Relaxed point defects in Rb4Nb4Mo3O14 (P-6)

Each is one defect in a periodic cell, named by the atoms that it adds and removes. Nearby atoms may have rearranged, and its site needn't be the most stable one. Unless it was free, the lattice is the bulk crystal's, which may come from another functional.

One interstitial H atom (HMo9Nb12O42Rb12, charge +1), loosely relaxed in r2SCAN:
76
Lattice="7.6604 0 -7.0534 -3.8302 6.6341 -7.0534 3.8302 6.6341 7.0534" pbc="T T T"
Rb 3.927 6.682 -10.576
O 6.049 4.134 -8.283
O 3.243 5.044 -8.315
O 0.55 5.926 -8.314
O 5.504 6.904 -8.283
O 2.754 7.907 -8.326
O 4.886 9.764 -8.265
Mo 7.098 2.838 -7.053
Nb 4.385 3.791 -7.05
Mo 1.614 4.71 -7.064
Mo -1.087 5.664 -7.052
Nb 1.113 7.524 -7.069
Mo 3.272 9.472 -7.061
Nb 7.648 13.245 -7.054
Mo 6.575 5.657 -7.025
Nb 3.828 6.614 -7.041
Nb 5.999 8.514 -7.012
Mo 5.447 11.34 -7.034
O 6.568 1.279 -5.791
O 3.811 2.19 -5.77
O 1.032 3.155 -5.829
O 6.054 4.114 -5.793
O 3.223 5.024 -5.791
O 0.554 5.939 -5.811
O 8.226 5.914 -5.775
O -2.161 6.918 -5.8
O 5.479 6.893 -5.758
O 2.72 7.922 -5.786
O 4.847 9.795 -5.768
O 2.168 10.751 -5.849
O 7.067 11.682 -5.776
O 7.666 8.834 -5.718
O -0.008 8.866 -5.709
H 0.117 9.423 -4.929
Rb 3.399 0.275 -3.538
Rb 5.703 2.757 -3.544
Rb 2.267 3.595 -3.547
Rb 9.258 4.265 -3.496
Rb 3.78 6.548 -3.536
Rb -0.361 7.03 -3.457
Rb 7.161 6.994 -3.522
Rb 2.929 9.722 -3.515
Rb 6.344 10.271 -3.522
O 1.656 0.261 -1.275
O 3.819 2.182 -1.308
O 1.011 3.154 -1.264
O 6.079 4.132 -1.298
O 3.216 5.047 -1.305
O 8.218 5.923 -1.263
O 5.48 6.904 -1.292
O 2.723 7.922 -1.266
O 10.403 7.907 -1.268
O 7.661 8.835 -1.305
O 4.86 9.797 -1.276
O -0.606 11.652 -1.252
O 0.54 5.934 -1.224
O -0.013 8.823 -1.246
O 2.196 10.762 -1.229
Nb 4.391 3.818 -0.093
Nb 2.131 1.878 -0.03
Mo 1.616 4.706 -0.01
Mo 6.572 5.661 -0.027
Nb 3.82 6.62 -0.017
Nb 1.089 7.545 0.025
Nb 8.75 7.54 -0.008
Nb 5.985 8.516 -0.024
Mo 3.267 9.476 -0.002
Nb 0.547 10.42 0.016
O 1.052 3.132 1.23
O 3.257 4.989 1.237
O 8.191 5.93 1.241
O 5.492 6.897 1.239
O 2.222 10.771 1.247
O 2.759 7.905 1.268
Rb 3.922 6.561 3.518
Rb 2.118 9.448 3.532

One interstitial H atom (HMo9Nb12O42Rb12, charge -1), loosely relaxed in r2SCAN:
76
Lattice="7.6604 0 -7.0534 -3.8302 6.6341 -7.0534 3.8302 6.6341 7.0534" pbc="T T T"
Rb 3.893 6.64 -10.613
O 5.497 6.906 -8.366
O 2.736 7.918 -8.369
O 4.859 9.802 -8.371
O 6.054 4.129 -8.325
O 3.238 5.036 -8.336
O 0.55 5.929 -8.321
Mo 7.1 2.855 -7.064
Nb 4.38 3.793 -7.074
Mo 1.616 4.72 -7.055
Mo -1.086 5.672 -7.066
Mo 6.572 5.67 -7.08
Nb 3.823 6.624 -7.091
Nb 1.093 7.554 -7.085
Nb 5.985 8.53 -7.095
Mo 3.273 9.488 -7.103
Mo 5.447 11.362 -7.12
O 5.483 6.9 -5.851
O 4.868 9.829 -5.894
O 6.568 1.285 -5.805
O 3.823 2.201 -5.758
O 1.029 3.17 -5.794
O 6.039 4.143 -5.827
O 3.236 5.032 -5.816
O 8.189 5.947 -5.802
O 0.555 5.95 -5.819
O -2.17 6.912 -5.802
O 2.744 7.919 -5.844
O 0.002 8.825 -5.769
O 7.633 8.856 -5.787
O 2.23 10.763 -5.829
O 7.065 11.684 -5.84
Rb 5.95 10.533 -3.557
Rb 5.852 2.833 -3.549
Rb 2.328 3.51 -3.523
Rb 3.738 6.41 -3.532
Rb -0.362 6.915 -3.535
Rb 7.042 6.993 -3.544
H 4.834 8.505 -3.549
Rb 2.35 9.421 -3.539
Rb 9.444 9.442 -3.542
Rb -1.378 10.187 -3.549
O 1.664 0.287 -1.29
O 3.816 2.21 -1.318
O 6.028 4.149 -1.269
O 0.566 5.935 -1.25
O 8.194 5.963 -1.287
O 10.399 7.942 -1.29
O 0.005 8.831 -1.322
O 7.639 8.842 -1.303
O 2.224 10.774 -1.255
O -0.583 11.689 -1.314
O 1.035 3.172 -1.245
O 3.222 5.026 -1.239
O 5.471 6.893 -1.235
O 2.736 7.911 -1.237
O 4.857 9.819 -1.215
Nb 2.161 1.895 -0.007
Nb 4.383 3.793 0.002
Mo 1.61 4.719 0.018
Mo 6.57 5.67 -0.012
Nb 3.816 6.623 0.018
Nb 1.083 7.555 0.005
Nb 8.744 7.557 -0.023
Nb 5.981 8.526 -0.003
Mo 3.268 9.488 0.01
Nb 0.549 10.434 -0.033
O 8.224 5.93 1.218
O 2.205 10.781 1.242
O 1.024 3.156 1.259
O 3.235 5.036 1.284
O 5.491 6.909 1.281
O 2.729 7.933 1.284
Rb 3.788 6.66 3.518
Rb 7.211 6.845 3.505
Nb 3.822 6.633 7.022

One interstitial H atom (HMo9Nb12O42Rb12, atomic moments summing to 0.7 μB), loosely relaxed in r2SCAN:
76
Lattice="7.6604 0 -7.0534 -3.8302 6.6341 -7.0534 3.8302 6.6341 7.0534" pbc="T T T"
Rb 3.823 6.666 -10.586
O 6.059 4.136 -8.333
O 3.244 5.037 -8.344
O 0.563 5.936 -8.317
O 5.503 6.914 -8.336
O 2.752 7.926 -8.332
O 4.89 9.802 -8.303
Mo 7.092 2.854 -7.06
Nb 4.388 3.791 -7.079
Mo 1.628 4.713 -7.077
Mo -1.074 5.665 -7.06
Mo 6.584 5.666 -7.077
Nb 3.835 6.62 -7.072
Nb 1.102 7.548 -7.066
Nb 6.004 8.521 -7.055
Mo 3.288 9.483 -7.064
Nb -3.823 6.63 -7.046
Mo 5.463 11.349 -7.045
O 6.573 1.301 -5.786
O 3.819 2.205 -5.77
O 1.044 3.16 -5.828
O 6.055 4.132 -5.821
O 3.246 5.031 -5.809
O 0.573 5.929 -5.821
O 8.226 5.938 -5.827
O -2.152 6.917 -5.783
O 5.5 6.898 -5.801
O 2.757 7.912 -5.802
O 0.007 8.822 -5.755
O 7.668 8.827 -5.754
O 4.87 9.79 -5.803
O 2.228 10.767 -5.81
O 7.082 11.677 -5.777
H 8.122 3.614 -4.805
Rb 5.651 2.799 -3.512
Rb 2.263 3.613 -3.532
Rb 3.855 6.577 -3.54
Rb 7.215 6.747 -3.53
Rb -0.441 6.808 -3.543
Rb 2.141 9.436 -3.535
Rb 6.202 10.199 -3.536
Rb -1.236 10.144 -3.435
O 1.668 0.274 -1.272
O 3.826 2.196 -1.308
O 6.061 4.135 -1.251
O 3.243 5.03 -1.269
O 0.571 5.932 -1.268
O 5.499 6.897 -1.275
O 2.757 7.915 -1.276
O 10.412 7.921 -1.266
O 0.015 8.835 -1.297
O 7.661 8.823 -1.317
O 4.865 9.79 -1.271
O 2.224 10.772 -1.254
O -0.576 11.68 -1.253
O 1.043 3.158 -1.234
O 8.23 5.932 -1.236
Nb 2.181 1.883 -0.005
Nb 4.393 3.787 -0.001
Mo 1.631 4.725 0.002
Mo 6.586 5.662 -0.002
Nb 3.834 6.619 -0.004
Nb 8.755 7.549 -0.001
Nb 1.105 7.552 -0.012
Nb 5.999 8.519 -0.019
Mo 3.282 9.481 -0.011
Nb 0.569 10.429 0.009
O 2.242 10.769 1.249
O 3.248 5.034 1.271
O 8.223 5.936 1.251
O 5.498 6.909 1.259
O 2.755 7.921 1.258
O 0.952 3.242 1.393
Rb 3.816 6.632 3.523
Rb 7.187 6.839 3.521
Rb 1.927 9.413 3.513
